Relaxed crystal structures

Dy2AlVO6 (P21/c), relaxed in r2SCAN+U:
{"group": "P2_1/n", "cell": {"a": 5.232, "b": 5.479, "c": 7.455, "beta": 90.16}, "sites": [["Dy", "4e", 0.9817, 0.0639, 0.2509], ["Al", "2b", 0.5, 0, 0], ["V", "2c", 0, 0.5, 0], ["O", "4e", 0.1003, 0.4696, 0.256], ["O", "4e", 0.6863, 0.2891, 0.0542], ["O", "4e", 0.7028, 0.3038, 0.4499]]}

V3B7O13I (F-43c), relaxed in r2SCAN+U:
{"group": "F-43c", "cell": {"a": 12.255}, "sites": [["V", "24c", 0, 0.25, 0.25], ["B", "24d", 0.25, 0, 0], ["B", "32e", 0.0791, 0.0791, 0.0791], ["O", "8a", 0, 0, 0], ["O", "96h", 0.0202, 0.0945, 0.1792], ["I", "8b", 0.25, 0.25, 0.25]]}

V6B14O25NI (R3), relaxed in r2SCAN+U:
{"group": "R3", "cell": {"a": 8.663, "c": 21.16}, "sites": [["V", "9b", 0.0098, 0.5044, 0], ["V", "9b", 0.175, 0.3501, 0.8406], ["B", "3a", 0, 0, 0.4273], ["B", "3a", 0, 0, 0.9235], ["B", "9b", 0.0026, 0.5023, 0.2521], ["B", "9b", 0.165, 0.3352, 0.0865], ["B", "9b", 0.1975, 0.0981, 0.5272], ["B", "9b", 0.2143, 0.1098, 0.0297], ["O", "3a", 0, 0, 0.0023], ["O", "9b", 0.0224, 0.2892, 0.0379], ["O", "9b", 0.0277, 0.7394, 0.5383], ["O", "9b", 0.0954, 0.7487, 0.6488], ["O", "9b", 0.1, 0.3513, 0.1476], ["O", "9b", 0.1418, 0.4558, 0.2542], ["O", "9b", 0.1429, 0.6848, 0.7543], ["O", "9b", 0.163, 0.0087, 0.9041], ["O", "9b", 0.1642, 0.1527, 0.4023], ["N", "3a", 0, 0, 0.5021], ["I", "3a", 0, 0, 0.2434]]}

Mg6B14O25NI (F23), no spin, relaxed in r2SCAN+U:
{"group": "F23", "cell": {"a": 12.105}, "sites": [["Mg", "24f", 0.2389, 0, 0], ["B", "16e", 0.331, 0.331, 0.331], ["B", "16e", 0.8252, 0.8252, 0.8252], ["B", "24g", 0.5011, 0.25, 0.25], ["O", "4c", 0.25, 0.25, 0.25], ["O", "48h", 0.0682, 0.229, 0.8477], ["O", "48h", 0.0687, 0.1513, 0.2711], ["N", "4d", 0.75, 0.75, 0.75], ["I", "4a", 0, 0, 0]]}

TiTaVO6 (P42nm), relaxed in r2SCAN+U:
{"group": "P4_2nm", "cell": {"a": 4.651, "c": 9.048}, "sites": [["V", "2a", 0, 0, 0], ["Ti", "2a", 0, 0, 0.3307], ["Ta", "2a", 0, 0, 0.6684], ["O", "4c", 0.3054, 0.3054, -0.0008], ["O", "4c", 0.2988, 0.2988, 0.3296], ["O", "4c", 0.3024, 0.3024, 0.6707]]}

TiTaVO6 (I41md), relaxed in r2SCAN+U:
{"group": "I4_1md", "cell": {"a": 6.58, "c": 18.109}, "sites": [["Ti", "4a", 0, 0, 0.003], ["Ti", "4a", 0, 0, 0.1653], ["V", "4a", 0, 0, 0.33], ["Ta", "4a", 0, 0, 0.4931], ["V", "4a", 0, 0, 0.6645], ["Ta", "4a", 0, 0, 0.8312], ["O", "8b", 0, 0.2988, 0.0007], ["O", "8b", 0, 0.3042, 0.1652], ["O", "8b", 0, 0.3064, 0.3317], ["O", "8b", 0, 0.3024, 0.4949], ["O", "8b", 0, 0.299, 0.6655], ["O", "8b", 0, 0.3023, 0.8289]]}

V3SiB6O12NI (I-4c2), relaxed in r2SCAN+U:
{"group": "I-4c2", "cell": {"a": 8.746, "c": 12.53}, "sites": [["V", "4c", 0, 0.5, 0.25], ["V", "8h", 0.2463, 0.7463, 0], ["Si", "4b", 0, 0, 0], ["B", "8e", 0.2501, 0.2501, 0.25], ["B", "16i", 0.1538, -0.0001, 0.318], ["N", "4a", 0, 0, 0.25], ["O", "16i", 0.1235, 0.0804, 0.4232], ["O", "16i", 0.2006, 0.8425, 0.3434], ["O", "16i", 0.2754, 0.0857, 0.267], ["I", "4d", 0, 0.5, 0]]}

TiTaVO6 (Pc), relaxed in r2SCAN+U:
{"group": "Pc", "cell": {"a": 6.789, "b": 5.569, "c": 10.525, "beta": 103.54}, "sites": [["V", "2a", 0.1667, 0.1498, 0.0833], ["Ta", "2a", 0.8395, 0.1671, 0.4219], ["Ti", "2a", 0.4951, 0.1623, 0.7389], ["Ti", "2a", 0.0008, 0.6703, 0.2537], ["V", "2a", 0.669, 0.6682, 0.5865], ["Ta", "2a", 0.3386, 0.6407, 0.9099], ["O", "2a", 0.1903, 0.3912, 0.2333], ["O", "2a", 0.8557, 0.3822, 0.5663], ["O", "2a", 0.5201, 0.3711, 0.8925], ["O", "2a", 0.1451, 0.3762, 0.9344], ["O", "2a", 0.822, 0.3802, 0.2772], ["O", "2a", 0.4787, 0.385, 0.6036], ["O", "2a", 0.2033, 0.8794, 0.2168], ["O", "2a", 0.8719, 0.8854, 0.5472], ["O", "2a", 0.5387, 0.8777, 0.8852], ["O", "2a", 0.7985, 0.8813, 0.2853], ["O", "2a", 0.469, 0.8857, 0.6264], ["O", "2a", 0.1352, 0.873, 0.9492]]}
